Relaxed structures: I-42m Cu2HgSiTe4(110) on P3221 SiO2(10-11)

2 cells of Cu2HgSiTe4(110) on 3 of SiO2(10-11), with [1-1-1] along [2-1-1-3]; the film is strained by +1.0% and −3.0% in the plane and +0.5% along its normal. The learned potential PET-MAD placed the film on the substrate, for up to three pairs of terminations. DFT then relaxed up to 6 Å on each side of the interface, with the rest of the substrate held and the rest of the film rigid, and the same atoms of each slab alone.

The interface (24 Cu, 12 Hg, 108 O, 66 Si and 48 Te atoms), relaxed in r2SCAN+rVV10:
258
Lattice="2.437 6.8404 0 -12.185 6.8404 0 0 0 60.48" pbc="T T F"
O -0.618 2.595 6.84
O -7.929 9.435 6.84
O -3.055 9.435 6.84
Si -1.241 3.105 8.134
Si -8.552 9.945 8.134
Si -3.678 9.945 8.134
O -6.097 4.836 8.333
O -1.223 4.836 8.333
O -8.534 11.677 8.333
O -2.802 2.795 8.521
O -10.113 9.635 8.521
O -5.239 9.635 8.521
Si -6.719 5.871 9.296
Si -1.845 5.871 9.296
Si -9.156 12.712 9.296
O -11.034 7.322 9.392
O -6.16 7.322 9.392
O -1.286 7.322 9.392
O -0.416 2.668 9.529
O -7.727 9.509 9.529
O -2.853 9.509 9.529
Si -3.779 2.146 9.583
Si -11.091 8.986 9.583
Si -6.216 8.986 9.583
O -8.015 5.514 10.138
O -3.141 5.514 10.138
O 1.733 5.514 10.138
O -3.243 2.411 11.09
O -10.554 9.251 11.09
O -5.68 9.251 11.09
Si -8.625 5.906 11.612
Si -3.751 5.906 11.612
Si 1.123 5.906 11.612
O -5.261 5.304 11.707
O -0.387 5.304 11.707
O -8.641 7.499 11.715
O -3.767 7.499 11.715
O 1.107 7.499 11.715
O -7.698 12.145 11.707
Si -2.279 1.862 12.241
Si -9.59 8.702 12.241
Si -4.716 8.702 12.241
O -7.673 5.252 12.728
O -2.799 5.252 12.728
O -10.11 12.092 12.728
O -1.33 3.045 12.787
O -8.641 9.886 12.787
O -3.767 9.886 12.787
Si -6.179 4.657 12.913
Si -1.305 4.657 12.913
Si -8.616 11.497 12.913
O -10.51 8.105 13.423
O -5.636 8.105 13.423
O -0.762 8.105 13.423
O -5.636 5.041 14.382
O -0.762 5.041 14.382
O -8.073 11.881 14.382
Si -11.053 8.488 14.892
Si -6.179 8.488 14.892
Si -1.305 8.488 14.892
O -3.767 3.26 15.018
O 1.107 3.26 15.018
O -6.204 10.1 15.018
O -0.345 1.033 15.086
O -7.656 7.874 15.086
O -2.782 7.874 15.086
Si -4.701 4.455 15.563
Si 0.173 4.455 15.563
Si -7.138 11.295 15.563
O -10.093 7.877 16.04
O -5.219 7.877 16.04
O -0.345 7.877 16.04
O -8.641 5.65 16.108
O -3.767 5.65 16.108
O 1.107 5.65 16.108
Si -8.616 7.262 16.235
Si -3.742 7.262 16.235
Si 1.132 7.262 16.235
O -5.636 3.869 16.745
O -0.762 3.869 16.745
O -8.073 10.709 16.745
O -0.762 0.805 17.703
O -8.073 7.645 17.703
O -3.199 7.645 17.703
Si -6.179 4.253 18.213
Si -1.305 4.253 18.213
Si -8.616 11.093 18.213
O -6.204 5.864 18.34
O -1.33 5.864 18.34
O -8.641 12.705 18.34
O -2.782 3.638 18.408
O -10.093 10.478 18.408
O -5.219 10.478 18.408
Si -12.012 7.059 18.885
Si -7.138 7.059 18.885
Si -2.264 7.059 18.885
O -5.219 3.641 19.361
O -0.345 3.641 19.361
O -11.078 8.255 19.43
O -6.204 8.255 19.43
O -1.33 8.255 19.43
O -7.656 10.481 19.361
Si -3.742 3.026 19.556
Si -11.053 9.866 19.556
Si -6.179 9.866 19.556
O -8.073 6.474 20.066
O -3.199 6.474 20.066
O 1.675 6.474 20.066
O -3.199 3.41 21.025
O -10.51 10.25 21.025
O -5.636 10.25 21.025
Si -3.772 6.941 21.472
Si 1.113 6.874 21.534
Si -8.601 6.96 21.534
O -5.251 6.374 21.559
O -3.652 8.526 21.609
O -8.546 8.563 21.641
O -1.333 1.643 21.685
O -0.436 6.377 21.744
O -10.116 6.548 21.874
Si -4.598 9.74 22.146
Si -2.26 2.849 22.222
Si -9.454 9.797 22.175
O -8.419 11.006 22.347
O -6.048 4.099 22.547
O -7.608 6.267 22.599
O -1.299 4.08 22.654
Si -6.139 5.689 22.737
O 2.026 6.175 22.657
O -2.915 6.247 22.815
Si -1.249 5.65 22.927
Si -8.626 12.514 22.86
O -5.395 9.192 23.415
O -3.181 2.406 23.469
O -10.242 9.527 23.54
O -5.347 6.067 24.097
Si -3.781 6.056 24.439
O -0.816 6.056 24.394
O -8.285 12.55 24.425
O -5.853 11.465 24.719
O -3.199 4.634 24.822
Si -5.889 9.851 24.824
O -8.682 7.176 24.873
O 0.079 1.759 25.022
Si -3.373 3.006 24.987
O -7.416 9.438 25.018
Si -10.857 9.617 25.05
Si -9.337 5.758 25.292
O -3.361 7.308 25.262
O 0.814 4.278 25.362
O -4.858 2.804 25.518
Si -0.026 5.592 25.799
O -2.249 2.425 25.945
Si -8.324 8.41 25.856
O -4.948 9.309 25.984
O 0.988 6.779 26.116
O -9.71 9.213 26.131
Si -3.492 8.648 26.244
Si -0.942 1.479 26.284
O -7.467 7.783 27.061
O -0.228 1.759 27.656
Te -1.675 5.088 27.693
O -3.262 8.312 27.746
Te -9.703 5.452 27.777
Cu -3.801 6.554 28.289
Cu -11.642 6.973 28.331
Si -7.776 7.051 28.531
Te -5.787 5.605 29.328
Te -2.992 2.001 29.514
Te 1.562 5.502 29.83
Si -0.794 6.342 29.762
Te -8.068 9.165 29.792
Hg -10.804 9.463 29.876
Hg -3.124 9.545 30.074
Te -9.339 5.579 31.456
Te -2.354 5.415 31.563
Cu -4.812 6.229 31.685
Cu -2.311 2.867 31.807
Cu -9.302 12.984 31.909
Te -4.871 8.777 32.02
Cu -7.118 9.986 31.997
Te -0.01 1.821 32.103
Te -3.468 2.192 33.979
Te -5.69 5.344 33.976
Te 1.621 5.344 33.976
Hg -8.35 6.225 33.977
Hg -1.039 6.225 33.977
Te -8.342 9.032 33.979
Si -10.789 9.666 33.98
Si -3.478 9.666 33.98
Te 0.114 1.911 35.971
Te -4.76 8.751 35.971
Cu -2.26 2.803 36.147
Cu -7.134 9.643 36.147
Cu -4.702 6.218 36.158
Cu -9.576 13.058 36.158
Te -2.321 5.335 36.336
Te -7.195 12.175 36.336
Te -3.253 1.924 38.326
Te -5.905 5.612 38.329
Te 1.406 5.612 38.329
Si -8.352 6.246 38.33
Si -1.041 6.246 38.33
Te -8.127 8.764 38.326
Hg -10.787 9.645 38.327
Hg -3.476 9.645 38.327
Te -2.323 5.331 40.321
Te -7.197 12.172 40.321
Cu -2.265 2.798 40.509
Cu -4.697 6.223 40.498
Cu -7.139 9.638 40.509
Cu -9.571 13.064 40.498
Te 0.116 1.915 40.687
Te -4.758 8.755 40.687
Te -3.468 2.192 42.68
Te -5.69 5.344 42.677
Te 1.621 5.344 42.677
Hg -8.35 6.225 42.678
Hg -1.039 6.225 42.678
Te -8.342 9.032 42.68
Si -10.789 9.666 42.681
Si -3.478 9.666 42.681
Te 0.114 1.911 44.672
Te -4.76 8.751 44.672
Cu -2.26 2.803 44.848
Cu -7.134 9.643 44.848
Cu -4.702 6.218 44.859
Cu -9.576 13.058 44.859
Te -2.321 5.335 45.037
Te -7.195 12.175 45.037
Te -3.253 1.924 47.027
Te -5.905 5.612 47.03
Te 1.406 5.612 47.03
Si -8.352 6.246 47.031
Si -1.041 6.246 47.031
Te -8.127 8.764 47.027
Hg -10.787 9.645 47.028
Hg -3.476 9.645 47.028
Te -2.414 5.342 48.965
Te -7.288 12.182 48.965
Cu -2.184 2.823 49.156
Cu -7.058 9.663 49.156
Cu -4.866 6.207 49.337
Cu -9.74 13.047 49.337
Te 0.178 1.938 49.437
Te -4.696 8.778 49.437
Hg -7.847 6.189 50.797
Hg -0.536 6.189 50.797
Te -3.474 2.104 51.234
Te -8.348 8.944 51.234
Si -10.792 9.659 51.529
Si -3.481 9.659 51.529
Te -5.449 5.314 51.678
Te 1.862 5.314 51.678
Cu -1.625 2.352 52.793
Cu -6.499 9.193 52.793
Te 0.576 1.895 53.652
Te -4.298 8.736 53.652

The slab of P3221 SiO2(10-11) alone (108 O and 54 Si atoms), relaxed in r2SCAN+rVV10:
162
Lattice="2.437 6.8404 0 -12.185 6.8404 0 0 0 34.56" pbc="T T F"
O -0.618 2.595 6.835
O -7.929 9.435 6.835
O -3.055 9.435 6.835
Si -1.241 3.105 8.128
Si -8.552 9.945 8.128
Si -3.678 9.945 8.128
O -6.097 4.836 8.327
O -1.223 4.836 8.327
O -8.534 11.677 8.327
O -2.802 2.795 8.515
O -10.113 9.635 8.515
O -5.239 9.635 8.515
Si -6.719 5.871 9.29
Si -1.845 5.871 9.29
Si -9.156 12.712 9.29
O -11.034 7.322 9.386
O -6.16 7.322 9.386
O -1.286 7.322 9.386
O -0.416 2.668 9.523
O -7.727 9.509 9.523
O -2.853 9.509 9.523
Si -3.779 2.146 9.577
Si -11.091 8.986 9.577
Si -6.216 8.986 9.577
O -8.015 5.514 10.132
O -3.141 5.514 10.132
O 1.733 5.514 10.132
O -3.243 2.411 11.084
O -10.554 9.251 11.084
O -5.68 9.251 11.084
Si -8.625 5.906 11.606
Si -3.751 5.906 11.606
Si 1.123 5.906 11.606
O -5.261 5.304 11.701
O -0.387 5.304 11.701
O -8.641 7.499 11.71
O -3.767 7.499 11.71
O 1.107 7.499 11.71
O -7.698 12.145 11.701
Si -2.279 1.862 12.236
Si -9.59 8.702 12.236
Si -4.716 8.702 12.236
O -7.673 5.252 12.722
O -2.799 5.252 12.722
O -10.11 12.092 12.722
O -1.33 3.045 12.781
O -8.641 9.886 12.781
O -3.767 9.886 12.781
Si -6.179 4.657 12.907
Si -1.305 4.657 12.907
Si -8.616 11.497 12.907
O -10.51 8.105 13.417
O -5.636 8.105 13.417
O -0.762 8.105 13.417
O -5.636 5.041 14.376
O -0.762 5.041 14.376
O -8.073 11.881 14.376
Si -11.053 8.488 14.886
Si -6.179 8.488 14.886
Si -1.305 8.488 14.886
O -3.767 3.26 15.012
O 1.107 3.26 15.012
O -6.204 10.1 15.012
O -0.345 1.033 15.081
O -7.656 7.874 15.081
O -2.782 7.874 15.081
Si -4.701 4.455 15.557
Si 0.173 4.455 15.557
Si -7.138 11.295 15.557
O -10.093 7.877 16.034
O -5.219 7.877 16.034
O -0.345 7.877 16.034
O -8.641 5.65 16.102
O -3.767 5.65 16.102
O 1.107 5.65 16.102
Si -8.616 7.262 16.229
Si -3.742 7.262 16.229
Si 1.132 7.262 16.229
O -5.636 3.869 16.739
O -0.762 3.869 16.739
O -8.073 10.709 16.739
O -0.762 0.805 17.697
O -8.073 7.645 17.697
O -3.199 7.645 17.697
Si -6.179 4.253 18.207
Si -1.305 4.253 18.207
Si -8.616 11.093 18.207
O -6.204 5.864 18.334
O -1.33 5.864 18.334
O -8.641 12.705 18.334
O -2.782 3.638 18.402
O -10.093 10.478 18.402
O -5.219 10.478 18.402
Si -12.012 7.059 18.879
Si -7.138 7.059 18.879
Si -2.264 7.059 18.879
O -5.219 3.641 19.355
O -0.345 3.641 19.355
O -11.078 8.255 19.424
O -6.204 8.255 19.424
O -1.33 8.255 19.424
O -7.656 10.481 19.355
Si -3.742 3.026 19.55
Si -11.053 9.866 19.55
Si -6.179 9.866 19.55
O -8.073 6.474 20.061
O -3.199 6.474 20.061
O 1.675 6.474 20.061
O -3.199 3.41 21.019
O -10.51 10.25 21.019
O -5.636 10.25 21.019
O -5.335 6.336 21.524
Si -8.668 6.881 21.508
Si -3.852 6.929 21.451
Si 1.093 6.868 21.503
O -1.328 1.629 21.585
O -8.707 8.473 21.642
O -10.177 6.311 21.674
O -0.453 6.343 21.659
O -3.758 8.498 21.665
Si -2.259 2.798 22.183
Si -9.614 9.675 22.258
Si -4.715 9.706 22.25
O -6.121 4.075 22.57
O -1.336 4.053 22.646
Si -6.205 5.658 22.721
O -7.748 6.161 22.67
O 1.982 6.166 22.692
O -8.602 10.881 22.663
Si -1.346 5.633 22.785
O -2.959 6.204 22.773
Si -8.66 12.463 22.799
O -3.228 2.232 23.326
O -5.561 9.212 23.463
O -10.553 9.285 23.46
O -5.408 6.087 24.069
O -0.741 6.058 24.237
O -0.5 1.77 24.337
O -10.481 6.014 24.278
O -7.679 8.46 24.297
Si -3.869 5.92 24.482
O -3.387 4.426 24.684
Si -3.734 2.826 24.772
Si 0.894 2.512 25.007
Si -6.34 9.255 25.015
O -2.838 9.411 24.967
O -6.249 10.976 25.036
O 1.024 4.232 25.113
Si -9.192 5.58 25.11
Si 0.491 5.674 25.157
O -3.211 6.93 25.447
Si -8.479 8.335 25.722
Si -1.244 1.636 25.797
O -5.136 8.57 25.831
O -10.027 8.687 25.793
O -2.751 2.168 25.867
O -8.508 6.661 26.003
O 1.086 6.806 26.05
Si -3.553 8.454 26.178
O -0.089 2.45 26.526
O -7.429 9.263 26.474
O -2.95 8.621 27.562

The strained slab of I-42m Cu2HgSiTe4(110) alone (24 Cu, 12 Hg, 12 Si and 48 Te atoms), relaxed in r2SCAN+rVV10:
96
Lattice="2.437 6.8404 0 -12.185 6.8404 0 0 0 40.32" pbc="T T F"
Te -1.981 5.379 7.058
Te -9.634 5.622 7.147
Cu -4.185 5.871 7.849
Te -3.086 1.909 9.029
Te -7.942 8.835 9.039
Te 1.286 5.451 9.097
Cu -10.947 6.318 9.144
Si -8.453 6.344 9.139
Si -1.132 6.253 9.197
Te -6.011 5.528 9.373
Hg -10.419 9.63 9.815
Hg -3.071 9.635 9.81
Cu -2.424 2.785 11.332
Te -2.349 5.352 11.257
Te -7.167 12.206 11.253
Cu -9.672 12.946 11.314
Cu -4.718 6.22 11.447
Cu -7.295 9.638 11.356
Te -0.021 1.858 11.687
Te -4.888 8.747 11.682
Te -3.514 2.208 13.612
Te -5.736 5.361 13.608
Te 1.575 5.361 13.608
Hg -8.397 6.241 13.609
Hg -1.086 6.241 13.609
Te -8.388 9.049 13.612
Si -10.835 9.683 13.613
Si -3.524 9.683 13.613
Te 0.068 1.928 15.603
Te -4.806 8.768 15.603
Cu -2.307 2.82 15.78
Cu -4.748 6.235 15.791
Cu -7.181 9.66 15.78
Cu -9.622 13.075 15.791
Te -2.367 5.351 15.969
Te -7.241 12.192 15.969
Te -3.299 1.94 17.959
Te -5.951 5.629 17.962
Te 1.36 5.629 17.962
Si -8.398 6.262 17.963
Si -1.087 6.262 17.963
Te -8.173 8.781 17.959
Hg -10.834 9.662 17.96
Hg -3.523 9.662 17.96
Te -2.369 5.348 19.954
Te -7.243 12.188 19.954
Cu -2.311 2.814 20.141
Cu -4.744 6.24 20.13
Cu -7.185 9.655 20.141
Cu -9.618 13.08 20.13
Te 0.07 1.931 20.32
Te -4.804 8.772 20.32
Te -3.514 2.208 22.313
Te -5.736 5.361 22.309
Te 1.575 5.361 22.309
Hg -8.397 6.241 22.31
Hg -1.086 6.241 22.31
Te -8.388 9.049 22.313
Si -10.835 9.683 22.314
Si -3.524 9.683 22.314
Te 0.068 1.928 24.305
Te -4.806 8.768 24.305
Cu -2.307 2.82 24.481
Cu -4.748 6.235 24.492
Cu -7.181 9.66 24.481
Cu -9.622 13.075 24.492
Te -2.367 5.351 24.67
Te -7.241 12.192 24.67
Te -3.299 1.94 26.66
Te -5.951 5.629 26.663
Te 1.36 5.629 26.663
Si -8.398 6.262 26.664
Si -1.087 6.262 26.664
Te -8.173 8.781 26.66
Hg -10.834 9.662 26.661
Hg -3.523 9.662 26.661
Te -2.46 5.358 28.597
Te -7.334 12.199 28.597
Cu -2.23 2.839 28.788
Cu -7.104 9.68 28.788
Cu -4.912 6.223 28.97
Cu -9.787 13.064 28.97
Te 0.132 1.954 29.07
Te -4.742 8.795 29.07
Hg -7.894 6.206 30.43
Hg -0.583 6.206 30.43
Te -3.521 2.121 30.866
Te -8.395 8.961 30.866
Si -10.838 9.676 31.162
Si -3.527 9.676 31.162
Te -5.495 5.33 31.311
Te 1.816 5.33 31.311
Cu -1.672 2.369 32.426
Cu -6.546 9.21 32.426
Te 0.53 1.912 33.285
Te -4.344 8.752 33.285

The interface (24 Cu, 12 Hg, 108 O, 66 Si and 48 Te atoms), relaxed in r2SCAN+rVV10:
258
Lattice="2.437 6.8404 0 -12.185 6.8404 0 0 0 60.48" pbc="T T F"
O -8.968 6.982 7.266
O -4.094 6.982 7.266
O 0.78 6.982 7.266
O -6.569 5.485 7.413
O -1.694 5.485 7.413
O -9.005 12.325 7.413
Si -7.606 6.693 7.876
Si -2.732 6.693 7.876
Si 2.142 6.693 7.876
O -3.172 3.316 7.998
O -10.483 10.157 7.998
O -5.609 10.157 7.998
Si -6.869 4.304 8.456
Si -1.995 4.304 8.456
Si -9.306 11.144 8.456
O -11.675 7.887 8.61
O -6.801 7.887 8.61
O -1.927 7.887 8.61
Si -4.204 2.579 9.004
Si 0.67 2.579 9.004
O -5.615 3.442 9.02
O -0.741 3.442 9.02
Si -6.641 9.419 9.004
O -8.052 10.282 9.02
O -7.765 5.482 9.455
O -2.891 5.482 9.455
O -10.202 12.323 9.455
O -3.419 2.608 10.453
O -10.73 9.449 10.453
O -5.856 9.449 10.453
Si -8.576 5.924 10.845
Si -3.702 5.924 10.845
Si 1.172 5.924 10.845
O -8.772 7.538 10.824
O -3.898 7.538 10.824
O 0.976 7.538 10.824
O -5.158 5.261 11.046
O -0.284 5.261 11.046
O -7.595 12.101 11.046
Si -2.355 1.904 11.463
Si -9.666 8.745 11.463
Si -4.792 8.745 11.463
O -1.33 3.045 12.042
O -7.618 5.372 12.021
O -2.744 5.372 12.021
O -8.641 9.886 12.042
O -3.767 9.886 12.042
O -10.055 12.213 12.021
Si -6.179 4.657 12.169
Si -1.305 4.657 12.169
Si -8.616 11.497 12.169
O -10.51 8.105 12.679
O -5.636 8.105 12.679
O -0.762 8.105 12.679
O -5.636 5.041 13.637
O -0.762 5.041 13.637
O -8.073 11.881 13.637
Si -11.053 8.488 14.147
Si -6.179 8.488 14.147
Si -1.305 8.488 14.147
O -0.345 1.033 14.342
O -3.767 3.26 14.273
O 1.107 3.26 14.273
O -7.656 7.874 14.342
O -2.782 7.874 14.342
O -6.204 10.1 14.273
Si -4.701 4.455 14.818
Si 0.173 4.455 14.818
Si -7.138 11.295 14.818
O -10.093 7.877 15.295
O -5.219 7.877 15.295
O -0.345 7.877 15.295
O -8.641 5.65 15.363
O -3.767 5.65 15.363
O 1.107 5.65 15.363
Si -8.616 7.262 15.49
Si -3.742 7.262 15.49
Si 1.132 7.262 15.49
O -5.636 3.869 16
O -0.762 3.869 16
O -8.073 10.709 16
O -0.762 0.805 16.958
O -8.073 7.645 16.958
O -3.199 7.645 16.958
Si -6.179 4.253 17.468
Si -1.305 4.253 17.468
Si -8.616 11.093 17.468
O -6.204 5.864 17.595
O -1.33 5.864 17.595
O -8.641 12.705 17.595
O -2.782 3.638 17.663
O -10.093 10.478 17.663
O -5.219 10.478 17.663
Si -12.012 7.059 18.14
Si -7.138 7.059 18.14
Si -2.264 7.059 18.14
O -5.219 3.641 18.617
O -0.345 3.641 18.617
O -7.656 10.481 18.617
O -11.078 8.255 18.685
O -6.204 8.255 18.685
O -1.33 8.255 18.685
Si -3.742 3.026 18.812
Si -11.053 9.866 18.812
Si -6.179 9.866 18.812
O -8.073 6.474 19.322
O -3.199 6.474 19.322
O 1.675 6.474 19.322
O -3.199 3.41 20.28
O -10.51 10.25 20.28
O -5.636 10.25 20.28
Si -8.583 6.874 20.797
Si -3.709 6.881 20.795
Si 1.112 6.853 20.791
O -8.567 8.498 20.91
O -3.675 8.499 20.862
O -1.4 1.617 20.959
O -0.34 6.196 20.983
O -10.077 6.313 21.025
O -5.216 6.384 21.061
Si -9.514 9.702 21.415
Si -4.602 9.698 21.393
Si -2.304 2.838 21.511
O -6.092 4.062 21.832
O -2.757 6.223 21.904
O 2.095 6.259 21.929
O -1.31 4.001 22.024
O -7.647 6.245 21.953
O -8.609 10.902 22.001
Si -6.148 5.642 22.159
Si -1.293 5.616 22.161
Si -8.612 12.521 22.152
O -10.447 9.095 22.591
O -5.463 9.149 22.653
O -3.201 2.339 22.774
O -0.751 6.029 23.614
O -10.552 6.082 23.643
O -5.753 5.816 23.685
Si -11.031 9.529 24.021
Si -6.073 9.493 24.086
O 1.061 4.257 24.238
O -7.419 8.564 24.21
O -6.467 11.025 24.224
O -0.216 1.899 24.263
Si -3.551 2.854 24.283
O -3.525 4.449 24.303
O -3.633 6.958 24.475
O -2.608 9.288 24.726
Si -4.562 5.63 24.817
Si 0.07 5.407 24.878
Si -8.669 7.985 24.908
Si -7.38 12.172 24.904
O -9.89 8.942 25.076
Si -3.7 8.29 25.326
O -5.134 9.048 25.304
O -2.554 2.144 25.37
O -8.707 6.505 25.373
O 1.089 6.602 25.352
Si -1.157 1.345 25.466
O -0.785 4.835 26.075
O -8.262 11.72 26.11
O -5.091 5.603 26.275
Cu -1.621 6.044 27.208
Cu -9.063 12.787 27.442
Te 0.378 1.653 27.488
Te -3.254 7.821 27.739
Te -7.455 7.333 28.835
Te -5.32 4.192 28.888
Te -10.063 11.088 29.121
Si -5.017 6.674 29.169
Te -0.264 7.165 29.24
Si 2.203 6.817 29.384
Hg -2.961 3.083 29.689
Hg -7.617 9.915 29.737
Cu -6.016 3.434 31.22
Cu -8.469 6.869 31.183
Te -10.906 7.683 31.211
Te -3.833 7.699 31.213
Cu 1.141 3.368 31.359
Cu -1.48 6.78 31.425
Te -1.254 4.243 31.551
Te -6.017 11.142 31.6
Si -2.534 3.323 33.529
Te -4.981 3.956 33.528
Hg -4.972 6.764 33.526
Hg 2.339 6.764 33.526
Te -7.632 7.645 33.525
Te -0.321 7.645 33.525
Si -7.408 10.163 33.529
Te -9.855 10.797 33.528
Te -1.252 4.237 35.52
Te -6.126 11.078 35.52
Cu 1.123 3.345 35.696
Cu -8.621 6.771 35.708
Cu -1.31 6.771 35.708
Cu -3.751 10.186 35.696
Te -11.001 7.654 35.886
Te -3.69 7.654 35.886
Hg -2.535 3.344 37.876
Te -5.195 4.224 37.876
Si -4.971 6.743 37.88
Si 2.34 6.743 37.88
Te -7.418 7.377 37.879
Te -0.107 7.377 37.879
Hg -7.409 10.184 37.876
Te -10.069 11.065 37.876
Te -11 7.657 39.871
Te -3.689 7.657 39.871
Cu -8.625 6.765 40.047
Cu -1.314 6.766 40.047
Cu 1.127 3.35 40.058
Cu -3.747 10.191 40.058
Te -1.253 4.234 40.236
Te -6.127 11.074 40.236
Si -2.534 3.323 42.23
Te -4.981 3.956 42.229
Hg -4.972 6.764 42.227
Hg 2.339 6.764 42.227
Te -7.632 7.645 42.226
Te -0.321 7.645 42.226
Si -7.408 10.163 42.23
Te -9.855 10.797 42.229
Te -1.252 4.237 44.221
Te -6.126 11.078 44.221
Cu 1.123 3.345 44.397
Cu -8.621 6.771 44.408
Cu -1.31 6.771 44.408
Cu -3.751 10.186 44.397
Te -11.001 7.654 44.587
Te -3.69 7.654 44.587
Hg -2.535 3.344 46.577
Te -5.195 4.224 46.577
Si -4.971 6.743 46.581
Si 2.34 6.743 46.581
Te -7.418 7.377 46.58
Te -0.107 7.377 46.58
Hg -7.409 10.184 46.577
Te -10.069 11.065 46.577
Te -10.908 7.647 48.514
Te -3.597 7.647 48.514
Cu 1.047 3.326 48.705
Cu -3.828 10.166 48.705
Cu -8.456 6.782 48.886
Cu -1.145 6.782 48.886
Te -1.315 4.211 48.987
Te -6.189 11.051 48.987
Hg -5.475 6.8 50.347
Hg 1.836 6.8 50.347
Te -4.974 4.044 50.783
Te -9.848 10.885 50.783
Si -2.53 3.329 51.078
Si -7.405 10.17 51.078
Te -7.874 7.675 51.227
Te -0.562 7.675 51.227
Cu 0.488 3.796 52.342
Cu -4.386 10.636 52.342
Te -1.713 4.253 53.201
Te -6.588 11.094 53.201
